Relaxed structures: amorphous Zr50Nb30La20 oxide

A learned potential made each cell by melting and quenching, and DFT then relaxed it at 0 K.

A cell of the glass, with its volume free (La6Nb10O66Zr16), relaxed in r2SCAN+rVV10:
98
Lattice="10.8357 0 0 0 10.8357 0 0 0 10.8357" pbc="T T T"
Nb 0.656 5.925 0.007
O 7.038 6.95 0.038
O 4.828 2.159 0.343
O 4.569 7.281 0.522
O 2.175 1.977 0.713
O 4.344 9.7 0.747
O 7.465 9.749 0.655
O 8.098 4.113 0.83
Nb 2.775 8.231 0.896
Zr 3.354 3.683 1.046
O 5.045 4.871 1.147
Zr 6.813 2.423 1.186
La 0.04 2.668 1.238
O 8.655 1.432 1.425
O 0.974 7.497 1.421
O 1.84 4.914 1.478
Zr 3.647 0.674 1.567
La 8.763 7.936 1.576
O 10.16 5.305 1.743
O 1.986 10.056 1.682
O 5.839 0.866 2.214
O 6.256 8.322 2.333
Zr 5.341 6.487 2.37
O 10.038 9.816 2.369
O 3.413 7.646 2.646
O 3.627 2.526 2.761
Nb 8.77 4.675 2.901
O 7.395 5.943 2.941
O 7.266 3.163 3.101
O 1.175 1.294 3.223
Nb 0.745 10.278 3.181
Zr 5.993 10.042 3.327
O 9.886 2.957 3.355
O 3.898 10.47 3.395
La 1.505 6.335 3.509
O 4.521 5.688 4.026
O 1.438 4.05 4.138
Zr 8.294 1.884 4.229
O 10.072 5.644 4.213
O 1.425 8.802 4.157
O 7.754 10.723 4.17
O 8.359 8.022 4.279
Zr 2.699 2.264 4.528
Zr 3.306 9.362 5.037
O 8.583 4.041 5.053
O 5.378 9.257 5.108
O 10.311 10.566 5.062
O 4.571 1.6 5.176
Nb 10.669 3.858 5.249
O 2.137 0.249 5.441
Nb 8.837 9.343 5.415
O 3.071 7.255 5.666
O 7.118 2.006 5.851
O 3.583 3.896 5.867
Nb 4.418 5.783 5.939
O 1.233 2.548 6.045
La 8.078 6.089 5.983
O 9.677 2.078 6.076
O 6.009 4.522 6.215
Nb 5.26 2.744 6.44
O 5.825 7.024 6.392
Zr 0.556 0.682 6.634
O 9.822 8.143 6.572
O 0.081 4.89 6.698
O 7.576 9.579 6.775
O 3.76 9.551 7.049
Zr 5.675 8.945 7.25
Nb 8.298 2.258 7.573
O 3.643 5.734 7.813
O 4.037 2.262 7.881
O 6.418 2.196 8.019
O 0.843 9.969 8.018
La 2.016 3.812 8.064
La 2.473 7.881 8.135
O 8.25 6.623 8.266
O 1.155 1.593 8.431
O 8.686 3.813 8.443
O 9.065 0.852 8.454
Zr 9.795 7.833 8.642
O 0.603 6.698 8.879
O 5.022 7.752 8.897
O 5.877 10.169 9.019
O 6.197 4.726 9.341
Zr 5.138 1.248 9.354
Nb 1.445 0.146 9.675
Zr 4.633 5.781 9.806
O 3.277 0.494 9.872
O 3.381 4.183 9.921
Zr 7.978 5.302 9.923
O 9.417 9.211 9.959
O 0.451 4.232 10.15
O 1.982 9.128 10.115
O 7.084 1.452 10.248
O 2.511 6.667 10.429
O 9.649 6.603 10.531
Zr 8.719 0.222 10.556
Zr 5.908 8.748 10.653
O 10.795 0.628 10.755

A cell of the glass, with its volume free (La7Nb9O65Zr16), relaxed in r2SCAN+rVV10:
97
Lattice="11.1781 0 0 0 11.1781 0 0 0 11.1781" pbc="T T T"
O 0.99 8.841 0.096
O 10.967 0.677 0.165
Zr 4.906 9.986 0.226
O 2.39 1.213 0.42
O 6.142 2.742 0.469
Nb 9.142 1.033 0.747
Zr 4.254 2.059 0.725
O 3.462 8.615 0.913
Zr 1.526 4.955 1.04
Zr 8.016 8.904 0.988
O 9.255 2.801 1.142
O 8.606 6.983 1.056
O 0.356 6.561 1.447
O 4.806 0.253 1.714
O 7.861 0.065 1.822
Zr 1.124 1.005 1.939
O 6.13 9.139 1.894
Zr 1.398 8.341 2.037
O 1.139 3.109 2.223
O 9.417 9.05 2.413
O 1.009 10.246 2.486
O 4.14 2.949 2.557
O 10.349 1.119 2.709
O 2.501 5.122 2.917
O 7.579 3.31 3.041
O 5.578 5.273 2.996
Zr 9.573 6.924 3.02
O 9.879 4.993 3.088
La 4.956 7.377 3.104
Zr 6.215 10.961 3.121
Zr 9.466 3.053 3.337
O 7.515 7.37 3.473
O 2.689 7.784 3.55
O 2.358 1.265 3.688
Nb 2.556 3.438 3.705
O 0.141 7.968 3.663
Nb 5.86 3.62 3.753
O 5.87 1.501 3.993
La 10.344 10.291 4.101
O 4.701 10.08 4.289
O 7.594 10.038 4.632
O 8.907 1.527 4.88
O 4.026 3.825 4.925
Zr 3.261 11.156 5.031
O 1.691 9.833 5.126
Nb 1.6 7.649 5.171
Nb 7.505 8.225 5.173
O 9.249 7.448 5.277
O 1.641 3.29 5.445
O 10.202 3.559 5.441
O 0.875 5.912 5.443
O 5.741 7.625 5.411
O 6.517 3.719 5.472
O 0.055 0.42 6.129
La 6.653 1.555 6.201
O 4.155 1.424 6.292
O 2.967 7.606 6.362
O 0.168 8.398 6.372
Nb 10.006 1.791 6.452
Nb 0.199 4.607 6.7
Zr 3.247 3.307 6.813
O 3.111 10.421 7.122
O 7.732 8.362 7.228
Zr 1.07 10.062 7.245
La 4.863 8.42 7.439
O 8.619 1.191 7.522
Zr 9.73 7.8 7.51
O 5.844 10.696 7.597
O 10.278 5.779 7.664
O 10.832 2.904 7.781
O 1.699 4.425 7.812
O 4.292 4.567 7.954
O 10.048 9.821 8.05
O 2.942 2.029 8.43
Zr 4.229 0.469 8.45
O 5.957 2.21 8.508
O 1.274 8.625 8.763
La 7.831 10.482 8.858
O 0.853 0.039 8.957
O 4.168 7.02 9.184
O 8.26 4.096 9.573
O 9.804 7.778 9.55
O 3.865 9.666 9.556
La 1.064 2.324 9.727
Nb 4.066 5.123 9.708
Nb 6.907 2.949 9.953
Zr 10.973 9.79 9.997
O 5.747 4.81 10.214
Zr 2.64 8.105 10.155
O 8.097 1.349 10.321
O 4.87 0.653 10.389
O 6.604 9.313 10.534
La 9.647 5.674 10.568
O 3.218 3.706 10.886
O 0.265 4.259 10.86
O 2.603 6.161 10.922
O 9.15 10.124 10.908

A cell of the glass, with its volume free (La6Nb10O66Zr16), relaxed in r2SCAN+rVV10:
98
Lattice="10.9325 0 0 0 10.9325 0 0 0 10.9325" pbc="T T T"
Zr 10.288 4.699 0.141
O 0.974 5.872 0.05
La 8.62 9.008 0.138
O 7.012 2.067 0.214
O 7.028 7.205 0.198
O 4.373 8.537 0.172
Nb 2.209 1.837 0.4
Nb 5.041 6.755 0.36
O 3.066 0.099 0.543
O 8.329 4.911 0.47
Zr 9.664 1.391 0.635
O 5.555 10.489 1.04
O 0.531 2.695 1.076
O 0.273 10.882 1.104
O 1.834 8.764 1.181
O 8.423 0.049 1.466
Zr 6.78 3.922 1.46
Nb 2.041 6.609 1.516
O 5.447 5.548 1.754
Zr 6.65 0.737 2.147
O 2.871 2.417 2.096
O 9.773 8.646 2.135
O 8.572 2.719 2.192
O 10.486 4.754 2.218
O 3.772 7.341 2.189
Zr 3.835 9.528 2.153
O 2.429 5.053 2.37
O 5.726 2.536 2.515
Nb 0.36 9.401 2.732
Zr 1.226 3.55 2.972
O 0.961 7.252 2.963
O 7.443 5.145 3.071
O 5.365 8.876 3.368
O 4.555 0.3 3.453
Nb 9.046 4.31 3.572
O 2.31 9.737 3.557
Zr 4.121 2.251 3.767
O 0.053 0.075 3.873
La 5.448 6.504 3.896
O 7.115 0.18 4.057
O 10.597 2.975 4.22
O 4.591 4.232 4.361
O 2.231 2.478 4.489
O 9.598 5.784 4.649
O 1.264 4.921 4.741
O 10.901 8.77 4.705
La 9.12 1.199 4.981
O 8.136 3.405 4.992
Zr 0.571 6.804 5.022
Zr 5.557 10.091 5.033
Zr 1.4 10.167 5.448
O 5.908 8.161 5.673
O 4.839 2.025 5.787
O 2.204 7.958 5.781
Zr 1.069 3.279 6.029
Nb 4.829 3.905 6.242
O 3.448 10.241 6.234
O 6.09 5.388 6.256
O 1.174 1.137 6.501
O 3.023 4.092 6.601
O 6.941 10.477 6.635
La 8.72 4.968 6.768
O 10.085 3.07 6.879
O 10.824 6.373 6.96
O 9.602 0.454 7.148
O 3.806 6.688 7.31
Zr 5.8 7.207 7.435
O 0.922 9.347 7.411
Nb 2.931 8.47 7.536
La 3.179 1.354 7.855
O 1.323 3.181 8.149
O 7.681 6.73 8.061
Nb 8.07 10.637 8.08
O 4.96 3.443 8.175
O 4.847 8.864 8.174
O 9.023 8.983 8.236
O 7.502 1.648 8.353
Zr 10.595 1.804 8.43
Zr 10.697 7.857 8.356
O 7.595 4.146 8.697
O 1.886 7.521 8.847
La 2.736 5.101 8.886
O 2.955 10.067 9.023
O 5.016 1.144 9.378
Nb 6.343 2.633 9.41
O 5.521 6.386 9.374
O 9.532 6.142 9.633
O 6.941 9.999 9.571
O 1.202 0.992 9.727
O 9.428 0.419 9.802
Nb 7.5 5.749 9.758
Zr 4.958 10.129 9.947
O 9.941 2.976 10.017
O 3.055 2.971 10.249
O 10.783 8.693 10.214
Zr 1.404 9.891 10.438
O 6.019 4.338 10.544
O 3.403 5.971 10.896

A cell of the glass, with its volume free (La7Nb9O65Zr16), relaxed in r2SCAN+rVV10:
97
Lattice="10.903 0 0 0 10.903 0 0 0 10.903" pbc="T T T"
O 7.64 0.412 0.033
O 9.351 5.217 0.067
O 1.692 5.584 0.058
O 9.515 7.97 0.118
O 5.366 1.831 0.295
Zr 6.714 6.178 0.492
O 4.781 6.565 0.571
O 6.575 9.036 0.74
O 6.529 4.223 0.814
O 3.528 3.504 0.866
O 1.117 1.046 1.089
La 4.142 8.852 1.135
O 0.296 8.911 1.609
Nb 7.098 10.627 1.726
O 0.671 4.183 1.806
Zr 2.573 5.031 1.927
Zr 5.272 2.926 2.036
O 9.019 10.329 1.96
O 7.624 6.76 2.191
Zr 9.185 8.225 2.319
O 7.104 1.607 2.388
O 2.68 6.981 2.4
O 5.189 10.636 2.397
O 9.719 2.968 2.94
O 4.247 4.584 3.025
O 10.468 6.569 3.024
O 2.663 9.63 3.036
La 10.849 0.473 3.111
Zr 1.303 8.15 3.219
O 7.413 9.226 3.349
O 4.015 1.995 3.599
O 6.342 3.626 3.709
Zr 10.605 4.645 3.699
O 10.331 9.033 3.929
Zr 8.034 2.548 3.954
La 6.287 5.853 4.026
O 1.824 4.564 4.064
Zr 3.998 10.821 4.141
O 8.577 4.623 4.55
O 1.872 0.468 4.692
O 4.908 9.026 4.72
Zr 3.493 3.513 4.818
O 9.508 1.356 4.856
O 6.152 0.413 5.07
Nb 6.787 9.398 5.146
O 1.306 7.476 5.184
O 4.124 5.53 5.406
O 7.623 7.6 5.415
O 10.623 4.422 5.88
O 7.626 2.599 6.094
Nb 2.648 6.475 6.058
O 8.304 10.167 6.081
La 10.044 8.436 6.228
O 3.881 0.42 6.283
O 2.154 2.691 6.316
O 4.926 3.145 6.327
O 6.734 5.251 6.261
O 0.019 10.571 6.37
Nb 8.643 4.351 6.528
Nb 1.779 0.618 6.583
Zr 9.376 1.016 6.819
Zr 5.97 1.355 6.929
O 6.053 8.819 7.089
O 3.314 7.725 7.182
O 1.982 5.368 7.325
O 9.022 6.091 7.28
Zr 7.039 7.052 7.418
O 9.561 3.06 7.645
Zr 0.712 3.636 7.613
O 2.171 10.092 7.725
Nb 5.543 4.356 7.77
Zr 4.13 9.596 7.819
O 0.5 1.533 7.872
O 7.812 0.925 8.132
O 5.292 6.233 8.121
O 8.639 8.339 8.157
O 5.382 0.133 8.41
O 7.384 4.35 8.392
O 5.656 2.602 8.701
O 3.97 4.333 8.955
O 10.812 5.051 8.956
O 0.273 7.738 8.992
Zr 9.468 6.63 9.333
La 3.21 6.587 9.444
La 7.133 9.71 9.376
O 7.361 6.826 9.605
O 4.538 8.767 9.554
O 2.71 0.957 9.746
O 1.531 3.192 9.676
O 10.805 10.56 9.842
Zr 3.921 2.552 10.022
Nb 0.891 1.298 10.228
La 7.689 2.584 10.156
Nb 0.368 8.868 10.524
O 10.208 2.559 10.56
O 2.173 8.584 10.709
Nb 0.128 4.339 10.827

A cell of the glass, with its volume free (La6Nb10O66Zr16), relaxed in r2SCAN+rVV10:
98
Lattice="10.8847 0 0 0 10.8847 0 0 0 10.8847" pbc="T T T"
O 0.431 5.091 0.19
O 3.367 5.748 0.327
O 7.419 10.266 0.418
O 4.824 10.652 0.402
O 6.595 1.996 0.546
Nb 4.352 4.203 0.51
Nb 10.795 6.842 0.453
O 10.577 9.222 0.815
O 5.73 8.007 0.891
Nb 1.645 9.557 0.867
O 3.67 2.509 1.106
O 2.201 0.438 1.239
O 3.153 8.534 1.24
O 8.783 3.55 1.338
O 10.074 0.901 1.509
Zr 10.674 3.045 1.629
O 9.402 6.952 1.764
Nb 5.723 9.702 1.779
La 7.111 6.518 1.947
O 5.525 4.612 1.999
O 1.055 7.495 1.974
O 0.306 4.635 2.846
La 7.304 2.459 2.913
O 6.311 0.375 3.018
O 6.995 8.716 3.049
O 1.284 9.801 3.049
O 1.255 2.141 3.104
O 4.258 9.698 3.094
La 3.581 1.324 3.156
Zr 10.82 0.415 3.341
Zr 10.268 8.089 3.275
Zr 2.794 8.099 3.361
O 3.947 6.48 3.531
O 9.69 2.336 3.559
O 3.062 3.974 3.563
O 9.396 9.851 3.756
O 5.28 2.954 4.067
Nb 4.87 4.818 4.102
O 6.637 5.638 4.206
Nb 1.358 4.082 4.253
O 0.882 7.591 4.521
O 9.311 6.926 4.635
Zr 7.183 10.125 4.564
O 8.213 0.833 5.303
O 0.095 0.621 5.389
O 7.845 3.497 5.354
O 1.816 5.548 5.448
O 3.138 8.481 5.37
Zr 9.579 2.572 5.54
O 10.201 4.651 5.484
O 1.104 2.861 5.713
Zr 8.084 5.442 5.722
O 3.216 0.921 5.874
O 4.448 4.999 5.934
O 5.624 10.213 5.913
Nb 0.068 6.578 6.02
O 7.811 8.863 6.186
Nb 1.53 1.193 6.664
Zr 3.344 6.698 6.651
Zr 3.766 9.836 6.713
O 10.704 8.384 6.806
O 5.124 7.775 6.887
La 9.452 10.373 7.011
O 9.36 6.286 7.165
O 1.589 10.272 7.219
O 10.151 1.84 7.431
O 7.032 5.236 7.468
O 1.301 6.578 7.63
Nb 6.509 8.93 7.594
La 5.076 3.603 7.956
O 2.949 8.37 7.993
O 0.748 4.186 8.434
O 1.598 1.731 8.472
O 3.726 5.831 8.453
Zr 0.933 8.625 8.521
O 5.012 9.863 8.526
O 7.506 10.415 8.501
O 6.805 2.315 8.79
Zr 8.271 6.136 8.911
O 6.925 7.695 8.945
Nb 10.59 2.774 9.057
O 9.173 4.076 9.078
O 10.339 10.012 9.14
O 4.34 1.439 9.152
Zr 1.989 5.33 9.462
O 9.922 7.246 9.7
Zr 6.137 0.616 9.781
O 3.085 3.614 9.791
La 4.197 7.96 10.007
O 2.077 10.071 9.968
O 9.155 1.7 10.053
O 5.67 4.308 10.097
O 1.554 7.443 10.196
Zr 2.715 1.487 10.326
Zr 7.655 3.369 10.412
O 0.742 2.445 10.736
O 7.754 5.504 10.734
Zr 9.296 10.674 10.795

A cell of the glass, with its volume free (La6Nb10O66Zr16), relaxed in r2SCAN+rVV10:
98
Lattice="10.8477 0 0 0 10.8477 0 0 0 10.8477" pbc="T T T"
O 5.31 0.372 0.062
O 2.389 7.151 0.104
O 7.632 9.513 0.143
O 10.27 3.698 0.184
O 7.001 3.502 0.304
Zr 5.154 2.401 0.397
Zr 1.215 2.728 0.545
Zr 8.78 2.444 0.628
O 3.07 1.523 0.757
O 4.895 7.167 1.028
Zr 0.966 6.104 1.214
O 2.273 10.121 1.168
O 7.638 6.172 1.337
O 10.727 1.38 1.356
O 4.591 4.052 1.441
Nb 5.865 5.616 1.409
O 8.049 0.831 1.605
O 1.828 4.252 1.721
Zr 3.132 8.251 1.816
Zr 0.235 10.05 1.776
Zr 6.398 10.367 1.756
O 0.834 8.117 1.988
O 4.526 9.771 2.34
O 5.345 1.535 2.364
O 8.467 3.158 2.585
O 10.426 5.394 2.708
O 2.667 6.427 2.815
Zr 3.161 0.574 2.885
O 7.167 8.669 2.874
Zr 3.431 4.389 3.138
O 5.343 5.712 3.181
O 9.59 10.053 3.2
O 2.712 2.494 3.429
O 1.292 0.061 3.462
Zr 8.962 1.251 3.549
O 6.994 0.182 3.766
Nb 9.437 4.337 3.791
O 10.426 2.53 4.045
O 2.678 8.669 3.988
Zr 5.75 1.819 4.445
O 4.953 3.597 4.527
O 8.15 5.531 4.515
Nb 7.792 9.352 4.455
O 4.185 0.527 4.682
O 2.438 4.991 4.855
Nb 2.342 6.966 4.879
O 7.778 2.366 5.029
O 0.424 7.102 5.015
La 0.349 9.59 5.238
O 8.993 0.156 5.436
La 1.389 2.887 5.481
La 5.9 5.561 5.55
O 9.079 8.38 5.473
O 10.266 4.538 5.573
O 4.093 7.05 5.629
O 6.449 9.059 5.747
Zr 9.534 6.424 6.023
La 3.965 9.489 6.237
O 1.73 0.522 6.54
O 6.021 1.406 6.594
O 1.957 8.339 6.608
Zr 8.251 1.444 6.888
O 7.575 6.651 6.924
O 3.377 2.872 7.107
O 10.312 1.933 7.237
O 1.415 4.31 7.433
O 5.529 4.26 7.677
O 8.094 3.352 7.834
O 10.434 6.384 7.768
Zr 7.084 8.409 7.759
Nb 4.798 2.009 7.917
O 5.044 8.4 8.012
O 10.457 10.116 8.001
O 7.738 10.489 8.014
Nb 0.764 0.71 8.105
O 4.118 0.37 8.48
O 3.345 6.14 8.469
La 10.292 4.144 8.626
Nb 2.828 4.359 8.611
La 0.795 7.997 8.939
O 8.909 8.348 8.944
Nb 6.793 4.146 9.076
O 1.908 10.288 9.249
O 6.221 2.24 9.268
O 1.152 2.069 9.41
O 8.276 5.289 9.527
O 3.893 2.965 9.604
O 6.649 7.461 9.575
Zr 4.62 7.211 9.677
Nb 8.825 10.215 9.731
O 9.003 1.273 9.752
O 1.657 4.574 10.049
O 5.479 5.303 10.151
Nb 3.409 10.719 10.363
Zr 8.438 7.022 10.528
O 4.015 9.024 10.522
O 10.435 6.678 10.672
O 10.405 9.727 10.699
